Relaxed structures: Fm-3m NaCl(110) on R3m BaTiO3(11-20)

1 cell of NaCl(110) on 1 of BaTiO3(11-20), with [1-10] along [1-10-1]; the film is strained by +2.1% and +1.8% in the plane and −1.3% along its normal. The learned potential PET-MAD placed the film on the substrate, for up to three pairs of terminations. DFT then relaxed up to 6 Å on each side of the interface, with the rest of the substrate held and the rest of the film rigid, and the same atoms of each slab alone.

The interface (7 Ba, 10 Cl, 10 Na, 21 O and 7 Ti atoms), relaxed in r2SCAN+rVV10:
55
Lattice="4.0016 0 0 0.0153 5.6645 0 0 0 51.84" pbc="T T F"
O 1.975 4.232 6.644
Ba 3.998 5.642 7.676
O 3.96 2.667 7.819
Ti 2.004 3.031 7.899
O 1.957 1.244 9.16
O 1.97 4.158 9.31
Ti 2.058 0.079 10.618
O 3.941 5.612 10.621
Ba 4.006 2.823 10.674
O 1.961 1.338 12.039
O 1.969 4.17 12.074
O 3.941 2.771 13.47
Ti 2.047 2.886 13.47
Ba 4.014 5.661 13.47
O 1.961 1.338 14.901
O 1.969 4.17 14.866
Ti 2.039 0.054 16.297
Ba 4.007 2.829 16.297
O 3.949 5.604 16.297
O 1.961 1.338 17.692
O 1.969 4.17 17.728
O 3.941 2.771 19.123
Ti 2.047 2.886 19.123
Ba 4.014 5.661 19.123
O 1.968 4.165 20.496
O 1.961 1.344 20.591
Ba 4.005 2.808 21.916
Ti 2.06 0.061 21.982
O 3.937 5.602 21.975
O 1.971 4.127 23.262
O 1.949 1.221 23.456
O 3.945 2.685 24.714
Ti 2.023 2.981 24.651
Ba 3.997 5.662 24.979
O 1.958 4.187 25.933
Cl 2.017 1.197 27.648
Na 2.028 3.937 28.049
Na 0.017 1.19 29.613
Cl 0.025 4.032 29.814
Cl 2.017 1.208 31.64
Na 2.025 4.041 31.731
Na 0.016 1.21 33.63
Cl 0.024 4.043 33.63
Cl 2.017 1.21 35.566
Na 2.025 4.043 35.566
Na 0.016 1.21 37.503
Cl 0.024 4.043 37.503
Cl 2.017 1.21 39.439
Na 2.025 4.043 39.439
Na 0.013 1.211 41.344
Cl 0.024 4.043 41.39
Cl 2.017 1.211 43.299
Na 2.031 4.046 43.389
Na 0.013 1.215 45.07
Cl 0.029 4.043 45.261

The strained slab of Fm-3m NaCl(110) alone (10 Cl and 10 Na atoms), relaxed in r2SCAN+rVV10:
20
Lattice="4.0016 0 0 0.0153 5.6645 0 0 0 30.72" pbc="T T F"
Cl 2.009 1.24 6.631
Na 2.022 4.071 6.819
Na 0.013 1.241 8.502
Cl 0.02 4.072 8.596
Cl 2.019 1.24 10.512
Na 2.015 4.075 10.556
Na 0.011 1.242 12.458
Cl 0.018 4.074 12.458
Cl 2.011 1.242 14.395
Na 2.019 4.074 14.395
Na 0.011 1.242 16.331
Cl 0.018 4.074 16.331
Cl 2.011 1.242 18.268
Na 2.019 4.074 18.268
Na 0.008 1.243 20.173
Cl 0.019 4.074 20.218
Cl 2.011 1.243 22.127
Na 2.025 4.078 22.217
Na 0.007 1.247 23.898
Cl 0.023 4.074 24.089
